Relaxed structures from a DFT study of gaseous Nb(NEt2); name: (diethylamido)niobium

They can include metastable forms and fragments. An ion may have rearranged or come apart. Learned potentials proposed many of the starting structures.

The neutral form of Nb(NEt2) (4 C, 10 H, 1 N and 1 Nb atoms, quintet), relaxed in ωB97X-D3(BJ):
16
pbc="F F F"
Nb 2.391 -0.974 0.381
C -0.131 1.061 -1.925
C 0.681 1.171 -0.634
N 0.686 -0.037 0.181
C -0.59 -0.376 0.787
C -0.463 -1.584 1.707
H 0.226 0.214 -2.532
H -1.202 0.906 -1.722
H -0.037 1.982 -2.523
H 1.733 1.403 -0.893
H 0.317 2.028 -0.034
H -0.971 0.492 1.362
H -1.348 -0.591 0.011
H -1.433 -1.838 2.162
H 0.253 -1.387 2.523
H -0.112 -2.47 1.15

The cation of Nb(NEt2) (4 C, 10 H, 1 N and 1 Nb atoms, charge +1, quartet), relaxed in ωB97X-D3(BJ):
16
pbc="F F F"
Nb 1.511 -1.037 0.065
C 1.511 1.382 -1.165
C 0.079 1.337 -0.622
N -0.046 0.033 0
C -1.26 -0.514 0.577
C -0.842 -1.855 1.188
H 2.255 1.147 -0.357
H 1.641 0.7 -2.025
H 1.819 2.38 -1.505
H -0.095 2.141 0.113
H -0.649 1.462 -1.442
H -1.671 0.155 1.353
H -2.034 -0.652 -0.197
H -1.691 -2.466 1.525
H -0.189 -1.711 2.069
H -0.339 -2.503 0.424

The anion of Nb(NEt2) (4 C, 10 H, 1 N and 1 Nb atoms, charge -1, quartet), relaxed in ωB97X-D3(BJ):
16
pbc="F F F"
Nb -1.031 2.857 0.193
C -0.022 -0.489 -1.946
C -0.95 0.006 -0.83
N -0.353 0.976 0.065
C 0.763 0.511 0.864
C 0.411 -0.589 1.874
H -0.564 -1.153 -2.643
H 0.836 -1.056 -1.548
H 0.373 0.369 -2.514
H -1.351 -0.871 -0.279
H -1.827 0.495 -1.292
H 1.148 1.387 1.418
H 1.607 0.163 0.231
H -0.413 -0.253 2.523
H 0.093 -1.519 1.375
H 1.282 -0.833 2.509
